Relaxed structures from a DFT study of Ta(NMe2)5 adsorbed on TiN(111), with a full layer of O in the places of the next N

They can include metastable forms and reference structures, such as a clean host or a free molecule. Learned potentials proposed many of the starting structures, and made any amorphous part.

A slab (C10H30N62O38TaTi76), relaxed in rev-vdW-DF2 with the first 76 atoms held:
217
Lattice="13.0385 0 0 -6.5193 11.2917 0 0 0 33.0462" pbc="T T F"
O 1.715 0.198 5.007
O 6.863 0.792 5.007
O 12.009 1.387 5.007
O 4.118 1.981 5.007
O 9.264 2.576 5.007
O 1.373 3.169 5.007
O 6.519 3.764 5.007
O -1.373 4.358 5.007
O 3.774 4.953 5.007
O 8.921 5.547 5.007
O 1.029 6.142 5.007
O 6.177 6.735 5.007
O -1.715 7.329 5.007
O 3.431 7.924 5.007
O -4.46 8.518 5.007
O 0.686 9.113 5.007
O 5.833 9.707 5.007
O -2.059 10.301 5.007
O 3.088 10.895 5.007
Ti 3.431 0.397 5.958
Ti 8.578 0.99 5.958
Ti 0.686 1.585 5.958
Ti 5.833 2.179 5.958
Ti 10.979 2.773 5.958
Ti 3.088 3.368 5.958
Ti 8.234 3.962 5.958
Ti 0.344 4.556 5.958
Ti 5.49 5.15 5.958
Ti -2.401 5.745 5.958
Ti 2.745 6.339 5.958
Ti 7.892 6.934 5.958
Ti 0 7.527 5.958
Ti 5.147 8.122 5.958
Ti -2.745 8.716 5.958
Ti 2.401 9.311 5.958
Ti -5.49 9.905 5.958
Ti -0.344 10.5 5.958
Ti 4.804 11.094 5.958
N 0 0 7.18
N 5.147 0.595 7.18
N 10.293 1.189 7.18
N 2.401 1.782 7.18
N 7.549 2.377 7.18
N -0.344 2.971 7.18
N 4.804 3.566 7.18
N 9.951 4.16 7.18
N 2.059 4.755 7.18
N 7.205 5.348 7.18
N -0.686 5.943 7.18
N 4.46 6.537 7.18
N -3.431 7.132 7.18
N 1.715 7.726 7.18
N 6.863 8.321 7.18
N -1.029 8.915 7.18
N 4.118 9.508 7.18
N -3.774 10.103 7.18
N 1.373 10.697 7.18
Ti 1.715 0.198 8.401
Ti 6.863 0.792 8.401
Ti 12.009 1.387 8.401
Ti 4.118 1.981 8.401
Ti 9.264 2.576 8.401
Ti 1.373 3.169 8.401
Ti 6.519 3.764 8.401
Ti -1.373 4.358 8.401
Ti 3.774 4.953 8.401
Ti 8.921 5.547 8.401
Ti 1.029 6.142 8.401
Ti 6.177 6.735 8.401
Ti -1.715 7.329 8.401
Ti 3.431 7.924 8.401
Ti -4.46 8.518 8.401
Ti 0.686 9.113 8.401
Ti 5.833 9.707 8.401
Ti -2.059 10.301 8.401
Ti 3.088 10.895 8.401
N 3.421 0.4 9.623
N 8.561 0.986 9.611
N 0.687 1.583 9.621
N 5.831 2.179 9.621
N 10.987 2.772 9.623
N 3.084 3.36 9.625
N 8.239 3.96 9.624
N 0.344 4.547 9.622
N 5.486 5.145 9.623
N -2.401 5.742 9.62
N 2.752 6.356 9.61
N 7.89 6.936 9.624
N -0.001 7.523 9.625
N 5.148 8.123 9.62
N -2.734 8.702 9.611
N 2.408 9.312 9.625
N -5.494 9.913 9.624
N -0.347 10.505 9.625
N 4.811 11.099 9.622
Ti 5.117 0.601 10.839
Ti 10.254 1.184 10.799
Ti 7.541 2.373 10.835
Ti 4.791 3.554 10.846
Ti 9.963 4.155 10.842
Ti 2.076 4.79 10.796
Ti 7.203 5.346 10.815
Ti -0.681 5.92 10.834
Ti 4.465 6.544 10.832
Ti -3.424 7.122 10.833
Ti 1.714 7.73 10.836
Ti 6.861 8.335 10.842
Ti -1.023 8.915 10.831
Ti 4.138 9.526 10.836
Ti -3.752 10.069 10.797
Ti 1.369 10.691 10.834
Ti 0.012 0.036 10.888
Ti 2.363 1.778 10.888
Ti -0.318 2.938 10.88
N 1.743 0.159 12.033
N 11.96 1.378 12.028
N 1.396 3.214 12.028
N 6.856 0.79 12.075
N 4.118 1.979 12.071
N 9.26 2.563 12.068
N 6.517 3.764 12.075
N -1.375 4.36 12.066
N 3.769 4.957 12.07
N 8.923 5.542 12.074
N 1.04 6.142 12.068
N 6.178 6.73 12.07
N -1.712 7.322 12.076
N 3.434 7.928 12.075
N -4.454 8.52 12.063
N 0.686 9.111 12.079
N 5.833 9.706 12.067
N -2.064 10.293 12.068
N 3.084 10.9 12.072
Ti 3.393 0.393 13.236
Ti 11.005 2.737 13.222
Ti 3.051 3.355 13.238
Ti 0.369 4.526 13.22
Ti -5.478 9.939 13.231
Ti 4.824 11.123 13.236
Ti 8.614 0.996 13.347
Ti 5.808 2.17 13.336
Ti 8.245 3.958 13.311
Ti 5.49 5.136 13.322
Ti 2.738 6.303 13.345
Ti 7.887 6.932 13.307
Ti -0.007 7.523 13.317
Ti 5.155 8.142 13.321
Ti -2.768 8.739 13.327
Ti 2.417 9.303 13.322
Ti -0.339 10.504 13.311
Ti -2.38 5.719 13.357
O 6.868 8.309 14.239
O 5.142 0.587 14.259
O 10.303 1.188 14.274
O 7.543 2.368 14.257
O -0.34 2.963 14.349
O 4.804 3.563 14.259
O 9.954 4.155 14.254
O 2.054 4.745 14.272
O 7.206 5.346 14.259
O -0.684 5.937 14.258
O 4.461 6.539 14.257
O -3.426 7.127 14.255
O 1.719 7.721 14.26
O -1.038 8.914 14.262
O 4.123 9.507 14.263
O -3.786 10.104 14.272
O 1.374 10.698 14.261
O 2.424 1.789 14.426
O 6.513 11.272 14.429
Ti 0.688 1.587 14.961
H 5.845 9.428 16.184
H 4.286 1.451 16.268
H -2.311 10.309 16.269
H -5.442 9.487 16.449
H 0.271 4.073 16.497
H -1.54 2.8 16.645
H 11.545 1.025 16.795
N 0.417 1.984 16.95
H 1.914 3.526 16.877
C 6.628 9.37 16.954
C 0.856 3.393 17.138
C -1.054 1.959 17.169
C 3.901 1.429 17.299
C -2.755 10.313 17.275
H 6.588 8.363 17.41
H -3.415 9.44 17.359
N 3.031 0.27 17.5
H 3.369 2.372 17.474
H 4.314 10.329 17.827
H 4.767 1.385 17.989
H -1.94 10.212 18.017
N 6.417 10.416 17.951
H 11.754 2.056 18.247
H 0.698 3.699 18.183
Ta 1.332 0.346 18.488
C 5.114 10.3 18.588
H 5.022 9.342 19.133
H 4.934 11.122 19.296
H 2.703 3.022 19.356
H 7.143 8.666 19.548
N 1.112 1.735 19.909
H -4.224 8.183 19.925
N -4.568 10.275 19.858
C -5.016 8.927 20.145
C 2.009 2.844 20.186
H 3.499 0.312 20.445
H 1.451 3.783 20.365
H -2.606 9.876 20.57
C -3.424 10.611 20.696
H 12.688 0.548 20.879
C 0.238 1.463 21.039
H 2.611 2.641 21.095
H -0.469 2.297 21.207
H 7.762 8.811 21.217
H -3.695 10.615 21.771
H 0.822 1.319 21.969

A slab (C10H30N62O38TaTi76), relaxed in vdW-DF2 with the first 76 atoms held:
217
Lattice="13.3432 0 0 -6.6716 11.5556 0 0 0 33.8184" pbc="T T F"
O 1.756 0.203 5.124
O 7.023 0.811 5.124
O 12.289 1.419 5.124
O 4.214 2.027 5.124
O 9.48 2.636 5.124
O 1.405 3.243 5.124
O 6.671 3.852 5.124
O -1.405 4.46 5.124
O 3.862 5.069 5.124
O 9.13 5.676 5.124
O 1.054 6.285 5.124
O 6.321 6.893 5.124
O -1.756 7.5 5.124
O 3.511 8.109 5.124
O -4.564 8.717 5.124
O 0.702 9.326 5.124
O 5.97 9.933 5.124
O -2.107 10.542 5.124
O 3.16 11.15 5.124
Ti 3.511 0.406 6.098
Ti 8.778 1.014 6.098
Ti 0.702 1.622 6.098
Ti 5.97 2.23 6.098
Ti 11.236 2.838 6.098
Ti 3.16 3.446 6.098
Ti 8.427 4.055 6.098
Ti 0.351 4.663 6.098
Ti 5.618 5.271 6.098
Ti -2.457 5.879 6.098
Ti 2.809 6.487 6.098
Ti 8.076 7.096 6.098
Ti 0 7.703 6.098
Ti 5.267 8.312 6.098
Ti -2.809 8.92 6.098
Ti 2.458 9.529 6.098
Ti -5.618 10.136 6.098
Ti -0.352 10.745 6.098
Ti 4.916 11.353 6.098
N 0 0 7.348
N 5.268 0.609 7.348
N 10.534 1.216 7.348
N 2.458 1.824 7.348
N 7.725 2.433 7.348
N -0.352 3.041 7.348
N 4.916 3.649 7.348
N 10.183 4.257 7.348
N 2.107 4.866 7.348
N 7.373 5.473 7.348
N -0.702 6.082 7.348
N 4.564 6.69 7.348
N -3.511 7.299 7.348
N 1.756 7.906 7.348
N 7.023 8.515 7.348
N -1.054 9.123 7.348
N 4.214 9.73 7.348
N -3.862 10.339 7.348
N 1.405 10.947 7.348
Ti 1.756 0.203 8.597
Ti 7.023 0.811 8.597
Ti 12.289 1.419 8.597
Ti 4.214 2.027 8.597
Ti 9.48 2.636 8.597
Ti 1.405 3.243 8.597
Ti 6.671 3.852 8.597
Ti -1.405 4.46 8.597
Ti 3.862 5.069 8.597
Ti 9.13 5.676 8.597
Ti 1.054 6.285 8.597
Ti 6.321 6.893 8.597
Ti -1.756 7.5 8.597
Ti 3.511 8.109 8.597
Ti -4.564 8.717 8.597
Ti 0.702 9.326 8.597
Ti 5.97 9.933 8.597
Ti -2.107 10.542 8.597
Ti 3.16 11.15 8.597
N 3.501 0.409 9.847
N 8.758 1.009 9.836
N 0.703 1.619 9.844
N 5.966 2.229 9.846
N 11.243 2.838 9.848
N 0.353 4.654 9.847
N 5.61 5.266 9.85
N -2.458 5.875 9.844
N 2.817 6.506 9.835
N 5.269 8.314 9.846
N -2.798 8.903 9.837
N -5.623 10.143 9.847
N 4.923 11.361 9.847
N 3.157 3.44 9.85
N 8.432 4.052 9.852
N 8.076 7.101 9.851
N -0.001 7.696 9.851
N 2.466 9.531 9.851
N -0.358 10.752 9.85
Ti 2.127 4.911 11.045
Ti -3.838 10.297 11.043
Ti 5.224 0.62 11.091
Ti 10.481 1.216 11.051
Ti 7.711 2.429 11.091
Ti -0.314 2.995 11.143
Ti 4.904 3.633 11.103
Ti 10.2 4.253 11.1
Ti 7.366 5.475 11.053
Ti -0.7 6.046 11.086
Ti 4.57 6.705 11.088
Ti -3.498 7.279 11.091
Ti 1.753 7.915 11.094
Ti 7.022 8.536 11.101
Ti -1.041 9.125 11.08
Ti 4.244 9.759 11.084
Ti 1.394 10.937 11.088
Ti 0.016 0.052 11.158
Ti 2.403 1.821 11.154
N 1.793 0.149 12.301
N 7.009 0.81 12.35
N 12.223 1.41 12.296
N 1.435 3.304 12.295
N 1.07 6.282 12.349
N 6.325 6.888 12.349
N -4.555 8.721 12.344
N 5.969 9.934 12.349
N -2.115 10.531 12.345
N 4.215 2.026 12.353
N 9.477 2.617 12.351
N 6.668 3.855 12.353
N -1.408 4.465 12.35
N 3.851 5.077 12.352
N 9.13 5.671 12.351
N -1.749 7.488 12.351
N 3.518 8.12 12.352
N 0.701 9.325 12.357
N 3.155 11.161 12.353
Ti 3.461 0.412 13.537
Ti 11.28 2.803 13.523
Ti 3.117 3.419 13.54
Ti 0.374 4.618 13.518
Ti -5.615 10.185 13.54
Ti 4.953 11.383 13.545
Ti 8.438 4.057 13.604
Ti 5.627 5.25 13.635
Ti 8.058 7.095 13.62
Ti -0.01 7.71 13.611
Ti 2.474 9.518 13.626
Ti -0.34 10.743 13.621
Ti 8.839 1.023 13.701
Ti 5.941 2.211 13.687
Ti -2.429 5.856 13.734
Ti 2.794 6.433 13.708
Ti 5.272 8.339 13.653
Ti -2.845 8.963 13.657
O 5.266 0.604 14.567
O 10.541 1.218 14.595
O 7.717 2.418 14.566
O 4.923 3.643 14.566
O 10.188 4.265 14.564
O 2.105 4.861 14.591
O 7.373 5.475 14.568
O -0.707 6.077 14.57
O 4.56 6.694 14.566
O -3.501 7.292 14.565
O 1.766 7.896 14.566
O 7.024 8.504 14.552
O -1.07 9.123 14.568
O 4.219 9.729 14.572
O -3.871 10.338 14.586
O 1.408 10.958 14.568
O -0.332 3.018 14.672
O 0.003 0.004 14.755
O 2.458 1.825 14.75
Ti 0.706 1.628 15.32
H 5.794 9.753 16.593
H 4.383 1.111 16.66
H -2.536 10.262 16.717
H 7.537 9.649 16.844
H 0.527 4.121 16.897
H -1.44 2.956 17.091
H 11.837 1.193 17.22
C 6.572 9.613 17.346
N 0.48 2.012 17.354
H 2.091 3.445 17.355
C -1.009 2.087 17.596
C 1.022 3.406 17.561
C 3.996 1.165 17.678
C -2.981 10.298 17.712
H 3.525 2.137 17.806
H 6.445 8.619 17.793
H -3.701 9.484 17.788
N 3.035 0.06 17.924
H 4.351 10.771 18.318
H 4.843 1.092 18.375
N 6.467 10.673 18.377
H -2.192 10.143 18.459
H 0.84 3.725 18.59
H -1.216 2.183 18.67
Ta 1.332 0.247 18.946
C 5.156 10.645 19.051
H 5 9.686 19.562
H 2.908 2.835 19.759
H 5.071 11.447 19.787
H 7.162 8.821 19.953
H -4.534 8.281 20.305
N 1.225 1.686 20.372
N -4.819 10.393 20.358
C 2.222 2.747 20.599
C 8.037 9.022 20.563
H 1.74 3.722 20.744
H 3.412 0.091 21.092
H -2.873 9.921 21.096
C -3.676 10.652 21.258
H -0.367 0.717 21.395
C 0.334 1.54 21.537
H 2.815 2.531 21.5
H 7.769 8.856 21.617
H -0.247 2.457 21.699
H -3.979 10.58 22.313
H 0.91 1.335 22.45
